Relaxed structures: P-3m1 SrMg2Bi2(0001) on P63/mmc WSe2(0001)

4 cells of SrMg2Bi2(0001) on 9 of WSe2(0001), with [1-210] along [11-20]; the film is strained by +3.2% and +3.2% in the plane and −1.9% along its normal. The learned potential PET-MAD placed the film on the substrate, for up to three pairs of terminations. DFT then relaxed up to 6 Å on each side of the interface, with the rest of the substrate held and the rest of the film rigid, and the same atoms of each slab alone.

The interface (24 Bi, 24 Mg, 72 Se, 12 Sr and 36 W atoms), relaxed in r2SCAN+rVV10:
168
Lattice="9.8979 0 0 -4.949 8.5719 0 0 0 60.48" pbc="T T F"
Se 1.656 0.946 6.842
Se 4.955 0.946 6.842
Se 8.255 0.946 6.842
Se 0.006 3.803 6.842
Se 3.306 3.803 6.842
Se 6.605 3.803 6.842
Se -1.643 6.66 6.842
Se 1.656 6.66 6.842
Se 4.955 6.66 6.842
W 0.004 1.898 8.505
W 3.303 1.898 8.505
W 6.602 1.898 8.505
W -1.646 4.755 8.505
W 1.653 4.755 8.505
W 4.953 4.755 8.505
W -3.296 7.613 8.505
W 0.004 7.613 8.505
W 3.303 7.613 8.505
Se 1.654 0.945 10.165
Se 4.953 0.945 10.165
Se 8.252 0.945 10.165
Se 0.004 3.802 10.165
Se 3.303 3.802 10.165
Se 6.603 3.802 10.165
Se -1.646 6.66 10.165
Se 1.653 6.66 10.165
Se 4.953 6.66 10.165
Se 0 1.905 13.482
Se 3.299 1.905 13.482
Se 6.599 1.905 13.482
Se -1.65 4.762 13.482
Se 1.65 4.762 13.482
Se 4.949 4.762 13.482
Se -3.299 7.619 13.482
Se 0 7.619 13.482
Se 3.299 7.619 13.482
W 1.65 0.952 15.148
W 4.949 0.952 15.148
W 8.248 0.952 15.148
W 0 3.81 15.148
W 3.299 3.81 15.148
W 6.599 3.81 15.148
W -1.65 6.667 15.148
W 1.65 6.667 15.148
W 4.949 6.667 15.148
Se 0 1.905 16.814
Se 3.299 1.905 16.814
Se 6.599 1.905 16.814
Se -1.65 4.762 16.814
Se 1.65 4.762 16.814
Se 4.949 4.762 16.814
Se -3.299 7.619 16.814
Se 0 7.619 16.814
Se 3.299 7.619 16.814
Se 1.65 0.952 20.023
Se 4.949 0.952 20.023
Se 8.248 0.952 20.023
Se 0 3.81 20.023
Se 3.299 3.81 20.023
Se 6.599 3.81 20.023
Se -1.65 6.667 20.023
Se 1.65 6.667 20.023
Se 4.949 6.667 20.023
W 0 1.905 21.689
W 3.299 1.905 21.689
W 6.599 1.905 21.689
W -1.65 4.762 21.689
W 1.65 4.762 21.689
W 4.949 4.762 21.689
W -3.299 7.619 21.689
W 0 7.619 21.689
W 3.299 7.619 21.689
Se 1.65 0.952 23.356
Se 4.949 0.952 23.356
Se 8.248 0.952 23.356
Se 0 3.81 23.356
Se 3.299 3.81 23.356
Se 6.599 3.81 23.356
Se -1.65 6.667 23.356
Se 1.65 6.667 23.356
Se 4.949 6.667 23.356
Se 0.004 1.899 26.617
Se 3.315 1.898 26.617
Se 6.608 1.884 26.622
Se -1.629 4.753 26.576
Se 1.659 4.765 26.617
Se 4.949 4.752 26.575
Se -3.289 7.628 26.575
Se 0.025 7.625 26.621
Se 3.294 7.625 26.62
W 6.609 3.817 28.238
W -1.649 6.658 28.237
W 4.969 6.658 28.236
W 1.659 0.944 28.272
W 4.952 0.952 28.3
W 8.265 0.952 28.299
W 0.006 3.808 28.273
W 3.313 3.809 28.273
W 1.66 6.656 28.298
Se -1.653 4.766 29.912
Se 4.972 4.767 29.911
Se -3.29 7.601 29.91
Se 3.337 7.599 29.949
Se 0.023 1.909 29.961
Se 3.295 1.91 29.962
Se 6.61 1.933 29.951
Se 1.66 4.744 29.961
Se -0.017 7.599 29.951
Mg 1.674 2.834 32.836
Mg 6.621 2.792 32.851
Mg -0.765 7.143 32.852
Mg 4.106 7.144 32.858
Bi -0.795 4.26 33.504
Bi 4.142 4.261 33.51
Bi -3.277 8.555 33.51
Bi 1.671 8.551 33.596
Sr -0.795 1.413 35.587
Sr 4.136 1.412 35.586
Sr -3.277 5.692 35.565
Sr 1.67 5.683 35.586
Bi 1.671 2.836 37.546
Bi 6.62 2.836 37.546
Bi -0.804 7.121 37.546
Bi 4.145 7.121 37.546
Mg -0.803 4.265 38.458
Mg 4.146 4.265 38.458
Mg -3.278 8.551 38.458
Mg 1.671 8.551 38.458
Mg 1.671 2.836 40.478
Mg 6.62 2.836 40.478
Mg -0.803 7.122 40.478
Mg 4.146 7.122 40.478
Bi -0.804 4.264 41.392
Bi 4.145 4.264 41.392
Bi -3.279 8.55 41.392
Bi 1.67 8.55 41.392
Sr -0.804 1.407 43.364
Sr 4.145 1.407 43.364
Sr -3.278 5.693 43.364
Sr 1.671 5.693 43.364
Bi 1.671 2.836 45.333
Bi 6.62 2.836 45.333
Bi -0.804 7.121 45.333
Bi 4.145 7.121 45.333
Mg -0.803 4.265 46.244
Mg 4.146 4.265 46.244
Mg -3.278 8.551 46.244
Mg 1.671 8.551 46.244
Mg 1.671 2.836 48.265
Mg 6.62 2.836 48.265
Mg -0.803 7.122 48.265
Mg 4.146 7.122 48.265
Bi -0.804 4.264 49.178
Bi 4.145 4.264 49.178
Bi -3.279 8.55 49.178
Bi 1.67 8.55 49.178
Sr -0.804 1.412 51.166
Sr 4.145 1.412 51.166
Sr -3.279 5.698 51.166
Sr 1.67 5.698 51.166
Bi 1.668 2.837 53.242
Bi 6.617 2.837 53.242
Bi -0.806 7.123 53.242
Bi 4.142 7.123 53.242
Mg -0.808 4.264 53.727
Mg 4.141 4.264 53.727
Mg -3.282 8.55 53.727
Mg 1.667 8.55 53.727

The strained slab of P-3m1 SrMg2Bi2(0001) alone (24 Bi, 24 Mg and 12 Sr atoms), relaxed in r2SCAN+rVV10:
60
Lattice="9.8979 0 0 -4.949 8.5719 0 0 0 34.56" pbc="T T F"
Mg 1.675 2.832 6.881
Mg 6.623 2.831 6.882
Mg -0.8 7.118 6.882
Mg 4.149 7.118 6.882
Bi -0.8 4.26 7.388
Bi 4.15 4.26 7.389
Bi -3.274 8.546 7.389
Bi 1.675 8.546 7.391
Sr -0.8 1.403 9.505
Sr 4.148 1.403 9.505
Sr -3.275 5.688 9.505
Sr 1.674 5.689 9.504
Bi 1.674 2.831 11.462
Bi 6.623 2.831 11.462
Bi -0.8 7.117 11.462
Bi 4.149 7.117 11.462
Mg -0.8 4.261 12.373
Mg 4.149 4.261 12.373
Mg -3.275 8.546 12.373
Mg 1.674 8.546 12.373
Mg 1.674 2.832 14.394
Mg 6.623 2.832 14.394
Mg -0.8 7.118 14.394
Mg 4.149 7.118 14.394
Bi -0.801 4.26 15.307
Bi 4.148 4.26 15.307
Bi -3.276 8.546 15.307
Bi 1.673 8.546 15.307
Sr -0.8 1.403 17.279
Sr 4.149 1.403 17.279
Sr -3.275 5.689 17.279
Sr 1.674 5.689 17.279
Bi 1.674 2.831 19.248
Bi 6.623 2.831 19.248
Bi -0.8 7.117 19.248
Bi 4.149 7.117 19.248
Mg -0.8 4.261 20.16
Mg 4.149 4.261 20.16
Mg -3.275 8.546 20.16
Mg 1.674 8.546 20.16
Mg 1.674 2.832 22.18
Mg 6.623 2.832 22.18
Mg -0.8 7.118 22.18
Mg 4.149 7.118 22.18
Bi -0.801 4.26 23.094
Bi 4.148 4.26 23.094
Bi -3.276 8.546 23.094
Bi 1.673 8.546 23.094
Sr -0.801 1.408 25.082
Sr 4.148 1.408 25.082
Sr -3.275 5.694 25.082
Sr 1.674 5.694 25.082
Bi 1.671 2.832 27.157
Bi 6.62 2.832 27.157
Bi -0.803 7.118 27.157
Bi 4.146 7.118 27.157
Mg -0.804 4.259 27.642
Mg 4.145 4.259 27.642
Mg -3.279 8.545 27.642
Mg 1.67 8.545 27.642
